Relaxed structures: R-3m KYS2(0001) on R-3m KHoS2(0001)

2 cells of KYS2(0001) on 2 of KHoS2(0001), with [11-20] along [11-20]; the film is strained by −0.7% and −0.7% in the plane and +0.5% along its normal. The learned potential PET-MAD placed the film on the substrate, for up to three pairs of terminations. DFT then relaxed up to 6 Å on each side of the interface, with the rest of the substrate held and the rest of the film rigid, and the same atoms of each slab alone.

The interface (6 Ho, 12 K, 24 S and 6 Y atoms), relaxed in r2SCAN+rVV10:
48
Lattice="-1.9998 3.4637 0 -5.9993 -3.4637 0 0 0 57.6" pbc="T T F"
K -4.024 -0.015 7.219
S -5.997 -1.152 9.104
S -2.006 -1.157 9.069
Ho -4.02 -2.32 10.6
Ho -1.986 1.16 10.558
S -3.986 0.01 12.078
S -0.015 -0.007 12.08
K -5.999 -1.155 14.214
K -2 -1.155 14.214
S -4 -2.309 16.375
S -2 1.155 16.375
Ho -4 0 17.85
Ho 0 0 17.85
S -5.999 -1.155 19.325
S -2 -1.155 19.325
K -4 -2.309 21.486
K -2 1.155 21.486
S -7.995 -0.003 23.651
S -3.995 -0.003 23.651
Ho -5.994 -1.159 25.129
Ho -3.994 2.305 25.129
S -5.994 1.151 26.606
S -1.994 1.152 26.606
K -7.99 -0.004 28.768
K -3.99 -0.006 28.766
S -5.988 -1.161 30.924
S -3.988 2.302 30.924
Y -5.987 1.147 32.421
Y -1.988 1.147 32.42
S -7.987 -0.007 33.916
S -3.987 -0.006 33.916
K -5.986 -1.162 36.071
K -3.986 2.301 36.071
S -5.987 1.146 38.23
S -1.987 1.146 38.23
Y -7.986 -0.007 39.728
Y -3.986 -0.007 39.728
S -5.986 -1.162 41.226
S -3.986 2.302 41.226
K -5.986 1.147 43.383
K -1.986 1.147 43.383
S -3.973 0.001 45.519
S -2.004 3.447 45.521
Y -5.971 -1.154 47
Y -4.005 2.289 47.043
S -5.99 1.147 48.5
S -1.98 1.151 48.53
K -7.962 0.003 50.377

The strained slab of R-3m KYS2(0001) alone (6 K, 12 S and 6 Y atoms), relaxed in r2SCAN+rVV10:
24
Lattice="-1.9998 3.4637 0 -5.9993 -3.4637 0 0 0 34.56" pbc="T T F"
K -2.005 3.442 6.654
S -5.986 -1.166 8.466
S -3.983 2.3 8.494
Y -2.004 1.134 9.993
Y -5.963 1.156 9.958
S -7.971 -0.002 11.469
S -3.997 -0.017 11.472
K -5.984 -1.164 13.625
K -3.984 2.3 13.625
S -5.985 1.144 15.783
S -1.985 1.144 15.783
Y -7.984 -0.009 17.281
Y -3.984 -0.009 17.281
S -5.984 -1.164 18.78
S -3.984 2.3 18.78
K -5.984 1.145 20.937
K -1.985 1.145 20.937
S -3.971 -0.001 23.073
S -2.002 3.445 23.075
Y -5.969 -1.156 24.553
Y -4.003 2.287 24.597
S -5.988 1.145 26.053
S -1.979 1.149 26.084
K -7.96 0.001 27.931
